Relaxed structures: Cmcm YGe(010) on Fm-3m CoSi2(111)

3 cells of YGe(010) on 4 of CoSi2(111), with [001] along [10-1]; the film is strained by +1.4% and −4.8% in the plane and +0.7% along its normal. The learned potential PET-MAD placed the film on the substrate, for up to three pairs of terminations. DFT then relaxed up to 6 Å on each side of the interface, with the rest of the substrate held and the rest of the film rigid, and the same atoms of each slab alone.

The interface (16 Co, 18 Ge, 32 Si and 18 Y atoms), relaxed in r2SCAN+rVV10:
84
Lattice="3.7533 0 0 0 13.0017 0 0 0 40.32" pbc="T T F"
Si 3.748 2.168 6.951
Si 1.871 5.418 6.951
Si 3.748 8.669 6.951
Si 1.871 11.919 6.951
Co 1.873 3.248 7.568
Co 3.749 6.499 7.568
Co 1.873 9.749 7.568
Co 3.749 13 7.568
Si 1.873 1.083 8.345
Si 3.749 4.333 8.345
Si 1.873 7.584 8.345
Si 3.749 10.834 8.345
Si 3.75 0.001 9.868
Si 1.874 3.252 9.868
Si 3.75 6.502 9.868
Si 1.874 9.753 9.868
Co 1.87 1.084 10.641
Co 3.747 4.334 10.641
Co 1.87 7.585 10.641
Co 3.747 10.835 10.641
Si 3.75 2.168 11.408
Si 1.873 5.418 11.408
Si 3.75 8.669 11.408
Si 1.873 11.919 11.408
Si 1.874 1.108 12.946
Si 3.751 4.358 12.937
Si 3.751 10.844 12.932
Si 1.875 7.628 12.955
Co 3.751 2.208 13.716
Co 1.875 5.439 13.697
Co 1.875 11.918 13.681
Co 3.752 8.716 13.776
Si 3.751 0.017 14.394
Si 3.751 6.537 14.418
Si 1.874 3.27 14.48
Si 1.875 9.785 14.533
Si 1.875 5.463 15.924
Si 1.877 11.928 15.928
Si 3.751 2.161 15.967
Si 3.753 8.751 16.051
Co 0 0.028 16.662
Co 3.753 6.534 16.738
Co 1.875 3.274 16.928
Co 1.877 9.797 17.009
Si 3.751 4.384 17.121
Si 1.877 0.997 17.383
Si 1.876 7.573 17.372
Si 0.001 11.02 17.497
Ge 1.879 10.88 19.294
Ge 1.881 2.39 19.352
Y 0.004 8.682 19.435
Ge 1.881 6.569 19.548
Y 0.004 0.12 19.68
Y 0.006 4.472 19.866
Y 1.888 2.263 22.209
Y 1.888 10.907 22.154
Y 1.889 6.632 22.272
Ge 0.012 0.066 22.787
Ge 0.012 4.442 22.846
Ge 0.011 8.787 22.828
Ge 1.889 0.1 24.609
Ge 1.889 4.434 24.609
Ge 1.889 8.768 24.609
Y 0.012 2.267 25.201
Y 0.012 6.601 25.201
Y 0.012 10.935 25.201
Y 1.888 0.099 27.586
Y 1.888 4.433 27.586
Y 1.888 8.767 27.586
Ge 0.012 2.266 28.179
Ge 0.012 6.6 28.179
Ge 0.012 10.934 28.179
Ge 1.889 2.267 29.957
Ge 1.889 6.601 29.957
Ge 1.889 10.935 29.957
Y 0.011 0.098 30.576
Y 0.011 4.432 30.576
Y 0.011 8.766 30.576
Y 1.883 2.266 33.161
Y 1.883 6.6 33.161
Y 1.883 10.934 33.161
Ge 0.007 0.099 33.421
Ge 0.007 4.432 33.421
Ge 0.007 8.766 33.421

The strained slab of Cmcm YGe(010) alone (18 Ge and 18 Y atoms), relaxed in r2SCAN+rVV10:
36
Lattice="3.7533 0 0 0 13.0017 0 0 0 28" pbc="T T F"
Ge 1.902 2.217 6.975
Ge 1.902 6.551 6.975
Ge 1.902 10.885 6.975
Y 0.025 0.05 7.181
Y 0.025 4.384 7.181
Y 0.025 8.718 7.181
Y 1.904 2.217 9.779
Y 1.904 6.551 9.779
Y 1.904 10.885 9.779
Ge 0.027 0.05 10.456
Ge 0.027 4.384 10.456
Ge 0.027 8.718 10.456
Ge 1.904 0.05 12.219
Ge 1.904 4.384 12.219
Ge 1.904 8.718 12.219
Y 0.027 2.217 12.81
Y 0.027 6.551 12.81
Y 0.027 10.885 12.81
Y 1.903 0.05 15.196
Y 1.903 4.383 15.196
Y 1.903 8.717 15.196
Ge 0.027 2.216 15.789
Ge 0.027 6.55 15.789
Ge 0.027 10.884 15.789
Ge 1.904 2.217 17.567
Ge 1.904 6.551 17.567
Ge 1.904 10.885 17.567
Y 0.026 0.049 18.185
Y 0.026 4.383 18.185
Y 0.026 8.717 18.185
Y 1.899 2.216 20.771
Y 1.899 6.55 20.771
Y 1.899 10.884 20.771
Ge 0.022 0.049 21.031
Ge 0.022 4.383 21.031
Ge 0.022 8.717 21.031

The interface (16 Co, 18 Ge, 32 Si and 18 Y atoms), relaxed in r2SCAN+rVV10:
84
Lattice="3.7533 0 0 0 13.0017 0 0 0 40.32" pbc="T T F"
Si 3.748 2.168 6.949
Si 1.871 5.418 6.949
Si 3.748 8.669 6.949
Si 1.871 11.919 6.949
Co 1.873 3.248 7.566
Co 3.749 6.499 7.566
Co 1.873 9.749 7.566
Co 3.749 13 7.566
Si 1.873 1.083 8.343
Si 3.749 4.333 8.343
Si 1.873 7.584 8.343
Si 3.749 10.834 8.343
Si 3.75 0.001 9.867
Si 1.874 3.252 9.867
Si 3.75 6.502 9.867
Si 1.874 9.753 9.867
Co 1.87 1.084 10.64
Co 3.747 4.334 10.64
Co 1.87 7.585 10.64
Co 3.747 10.835 10.64
Si 3.75 2.168 11.407
Si 1.873 5.418 11.407
Si 3.75 8.669 11.407
Si 1.873 11.919 11.407
Si 1.872 7.611 12.946
Si 3.749 10.884 12.941
Si 1.872 1.128 12.952
Si 3.749 4.35 12.951
Co 3.749 2.197 13.732
Co 1.872 5.435 13.696
Co 3.748 8.709 13.677
Co 1.872 11.968 13.696
Si 3.749 6.53 14.418
Si 1.872 9.801 14.425
Si 3.748 0.036 14.48
Si 1.872 3.273 14.488
Si 3.748 8.753 15.92
Si 3.748 2.187 16.02
Si 1.872 5.424 15.959
Si 1.871 11.967 15.952
Co 3.748 6.552 16.723
Co 3.748 0.003 16.824
Co 1.871 9.82 16.759
Co 1.871 3.306 16.868
Si 1.872 7.647 17.112
Si 3.748 4.421 17.431
Si 3.747 10.829 17.392
Si 1.871 1.146 17.452
Y 1.868 11.913 19.409
Y 1.867 3.226 19.716
Y 1.865 7.549 19.831
Ge 3.743 1.042 20.495
Ge 3.743 5.374 20.545
Ge 3.743 9.748 20.483
Ge 1.866 1.055 22.25
Ge 1.866 9.732 22.236
Ge 1.866 5.375 22.285
Y 3.743 3.192 22.848
Y 3.743 11.9 22.79
Y 3.743 7.571 22.868
Y 1.866 1.059 25.226
Y 1.866 5.393 25.226
Y 1.866 9.726 25.226
Ge 3.743 3.226 25.818
Ge 3.743 7.559 25.818
Ge 3.743 11.893 25.818
Ge 1.867 3.226 27.625
Ge 1.867 7.56 27.625
Ge 1.867 11.894 27.625
Y 3.743 1.059 28.217
Y 3.743 5.393 28.217
Y 3.743 9.727 28.217
Y 1.864 3.227 30.579
Y 1.864 7.561 30.579
Y 1.864 11.895 30.579
Ge 3.738 1.06 31.194
Ge 3.738 5.394 31.194
Ge 3.738 9.728 31.194
Ge 1.86 1.065 33.015
Ge 1.86 5.399 33.015
Ge 1.86 9.733 33.015
Y 3.736 3.234 33.489
Y 3.736 7.568 33.489
Y 3.736 11.902 33.489

The strained slab of Cmcm YGe(010) alone (18 Ge and 18 Y atoms), relaxed in r2SCAN+rVV10:
36
Lattice="3.7533 0 0 0 13.0017 0 0 0 26.88" pbc="T T F"
Y 1.857 3.246 6.671
Y 1.857 7.58 6.671
Y 1.857 11.914 6.671
Ge 3.734 1.079 7.125
Ge 3.734 5.413 7.125
Ge 3.734 9.747 7.125
Ge 1.857 1.078 8.976
Ge 1.857 5.412 8.976
Ge 1.857 9.746 8.976
Y 3.735 3.245 9.559
Y 3.735 7.579 9.559
Y 3.735 11.913 9.559
Y 1.859 1.077 11.946
Y 1.859 5.41 11.946
Y 1.859 9.744 11.946
Ge 3.736 3.243 12.538
Ge 3.736 7.577 12.538
Ge 3.736 11.911 12.538
Ge 1.86 3.244 14.345
Ge 1.86 7.578 14.345
Ge 1.86 11.912 14.345
Y 3.736 1.077 14.937
Y 3.736 5.411 14.937
Y 3.736 9.745 14.937
Y 1.857 3.245 17.299
Y 1.857 7.579 17.299
Y 1.857 11.913 17.299
Ge 3.731 1.078 17.914
Ge 3.731 5.412 17.914
Ge 3.731 9.746 17.914
Ge 1.854 1.083 19.735
Ge 1.854 5.417 19.735
Ge 1.854 9.75 19.735
Y 3.729 3.252 20.209
Y 3.729 7.586 20.209
Y 3.729 11.92 20.209
